Relaxed crystal structures

BaBr2·2H2O (C2/c), relaxed in r2SCAN:
{"group": "C2/c", "cell": {"a": 10.508, "b": 7.157, "c": 8.38, "beta": 113.64}, "sites": [["Ba", "4e", 0, 0.1022, 0.25], ["O", "8f", 0.0074, 0.239, 0.9409], ["H", "8f", 0.0725, 0.3146, 0.6308], ["H", "8f", 0.0873, 0.3152, 0.9507], ["Br", "8f", 0.2173, 0.4759, 0.3518]]}

BaCl2·2H2O (C2/c), relaxed in r2SCAN:
{"group": "C2/c", "cell": {"a": 10.069, "b": 6.851, "c": 8.212, "beta": 114.08}, "sites": [["Ba", "4e", 0, 0.105, 0.25], ["O", "8f", 0.0084, 0.2556, 0.9405], ["H", "8f", 0.0759, 0.3313, 0.6369], ["H", "8f", 0.0914, 0.3342, 0.9471], ["Cl", "8f", 0.2225, 0.4725, 0.3542]]}

Ba(ClO4)Cl (Pmn21), relaxed in r2SCAN:
{"group": "Pmn2_1", "cell": {"a": 5.361, "b": 9.512, "c": 4.763}, "sites": [["Ba", "2a", 0, 0.1965, 0], ["Cl", "2a", 0, -0.0222, 0.499], ["Cl", "2a", 0, 0.6352, 0.0871], ["O", "2a", 0, 0.4934, -0.0147], ["O", "2a", 0, 0.6392, 0.3903], ["O", "4b", 0.2781, 0.2921, 0.4876]]}

BaHB2O4(OH) (P1), relaxed in r2SCAN:
{"group": "P1", "cell": {"a": 4.51, "b": 4.484, "c": 6.13, "alpha": 90.11, "beta": 94.35, "gamma": 119.65}, "sites": [["Ba", "1a", 0, 0, 0.5], ["B", "1a", 0.3799, 0.6995, -0.0749], ["B", "1a", 0.7069, 0.3655, 0.8513], ["O", "1a", 0.4369, 0.0369, -0.1454], ["O", "1a", 0.0342, 0.4297, -0.1689], ["O", "1a", 0.6386, 0.632, -0.163], ["O", "1a", 0.4052, 0.7041, 0.1632], ["O", "1a", 0.6339, 0.3341, 0.3752], ["H", "1a", 0.4741, 0.538, 0.2194], ["H", "1a", 0.5725, 0.1597, 0.2598]]}

BaSr(ClO4)Cl3 (Pmn21), relaxed in r2SCAN:
{"group": "Pmn2_1", "cell": {"a": 5.227, "b": 16.601, "c": 4.8}, "sites": [["Ba", "2a", 0, 0.3241, 0], ["Sr", "2a", 0, 0.894, -0.0011], ["Cl", "2a", 0, -0.0027, 0.4989], ["Cl", "2a", 0, 0.2011, 0.499], ["Cl", "2a", 0, 0.7814, 0.4989], ["Cl", "2a", 0, 0.5782, 0.0892], ["O", "2a", 0, 0.496, 0.9995], ["O", "2a", 0, 0.5839, 0.3905], ["O", "4b", 0.2728, 0.381, 0.4864]]}

Ba3(ClO4)2Cl4 (Imm2), relaxed in r2SCAN:
{"group": "Imm2", "cell": {"a": 5.335, "b": 26.516, "c": 4.852}, "sites": [["Ba", "2a", 0, 0, 0], ["Ba", "4d", 0, 0.3589, 0.0006], ["Cl", "4d", 0, 0.0753, 0.5], ["Cl", "4d", 0, 0.4342, 0.5], ["Cl", "4d", 0, 0.2014, 0.088], ["O", "4d", 0, 0.2529, 0.9977], ["O", "4d", 0, 0.1982, 0.386], ["O", "8e", 0.223, 0.1759, 0.9865]]}
